Relaxed structures: P63/mmc Zr(0001) on P-3m1 Co2AlSi2(0001)

4 cells of Zr(0001) on 3 of Co2AlSi2(0001), with [2-1-10] along [1-100]; the film is strained by +3.9% and +3.9% in the plane and −2.6% along its normal. The learned potential PET-MAD placed the film on the substrate, for up to three pairs of terminations. DFT then relaxed up to 6 Å on each side of the interface, with the rest of the substrate held and the rest of the film rigid, and the same atoms of each slab alone.

The interface (Al9Co18Si18Zr20), relaxed in r2SCAN+rVV10:
65
Lattice="0 6.7271 0 -5.8258 -3.3635 0 0 0 38.4" pbc="T T F"
Si -1.942 -1.116 7.221
Si -3.884 2.247 7.221
Si 0 2.247 7.221
Co -3.882 -2.237 7.965
Co -5.824 1.126 7.965
Co -1.94 1.126 7.965
Al -3.884 0.006 8.634
Al 0 0.006 8.634
Al -1.942 3.369 8.634
Co -1.942 -1.116 9.509
Co -3.884 2.248 9.509
Co 0 2.248 9.509
Si -3.884 -2.237 10.3
Si -1.942 1.126 10.3
Si 0 4.49 10.3
Si -1.943 -1.119 11.736
Si -3.885 2.244 11.736
Si -0.001 2.244 11.736
Co -3.884 -2.242 12.572
Co -1.942 1.121 12.572
Co 0 4.485 12.572
Al -3.884 0 13.313
Al 0 0 13.313
Al -1.942 3.363 13.313
Co -1.942 -1.121 14.054
Co -3.884 2.242 14.054
Co 0 2.242 14.054
Si -3.905 -2.253 14.907
Si -5.808 1.111 14.907
Si -1.942 1.145 14.907
Si -1.942 -1.119 16.251
Si -3.883 2.244 16.338
Si 0.001 2.244 16.341
Co -5.803 1.112 17.147
Co -1.943 1.145 17.147
Co -3.902 4.474 17.146
Al -5.787 -3.336 17.916
Al -3.924 0.02 17.92
Al -1.937 3.32 17.916
Co -1.941 -1.119 18.459
Co -5.825 -1.119 18.844
Co -3.883 2.243 18.824
Si -1.95 0.891 19.435
Si -3.674 4.587 19.434
Si -0.194 4.613 19.433
Zr -5.187 -2.968 21.299
Zr -4.558 0.331 21.297
Zr -1.905 2.593 21.319
Zr -1.942 5.595 21.444
Zr -5.817 -1.136 23.795
Zr -2.806 0.641 23.846
Zr -5.788 2.092 23.844
Zr -3.046 3.965 23.848
Zr -4.845 0.56 26.319
Zr -1.932 2.241 26.319
Zr -4.845 3.923 26.319
Zr -1.932 5.605 26.319
Zr -5.815 -1.128 28.884
Zr -2.902 0.554 28.884
Zr -5.815 2.236 28.884
Zr -2.902 3.917 28.884
Zr -4.855 0.55 31.251
Zr -1.942 2.232 31.251
Zr -4.855 3.913 31.251
Zr -1.942 5.595 31.251

The strained slab of P63/mmc Zr(0001) alone (Zr20), relaxed in r2SCAN+rVV10:
20
Lattice="0 6.7271 0 -5.8258 -3.3635 0 0 0 23.04" pbc="T T F"
Zr -4.842 -2.795 6.631
Zr -1.952 -1.123 6.63
Zr -4.838 0.553 6.633
Zr -1.931 2.251 6.652
Zr -5.82 -1.122 8.987
Zr -2.909 0.561 8.986
Zr -2.913 3.922 8.982
Zr 0 5.602 8.96
Zr -4.851 -2.8 11.529
Zr -1.938 -1.118 11.529
Zr -4.851 0.564 11.529
Zr -1.938 2.245 11.529
Zr -5.822 -1.124 14.094
Zr -2.909 0.558 14.094
Zr -5.822 2.24 14.094
Zr -2.909 3.921 14.094
Zr -4.861 0.554 16.462
Zr -1.948 2.236 16.462
Zr -4.861 3.917 16.462
Zr -1.948 5.599 16.462
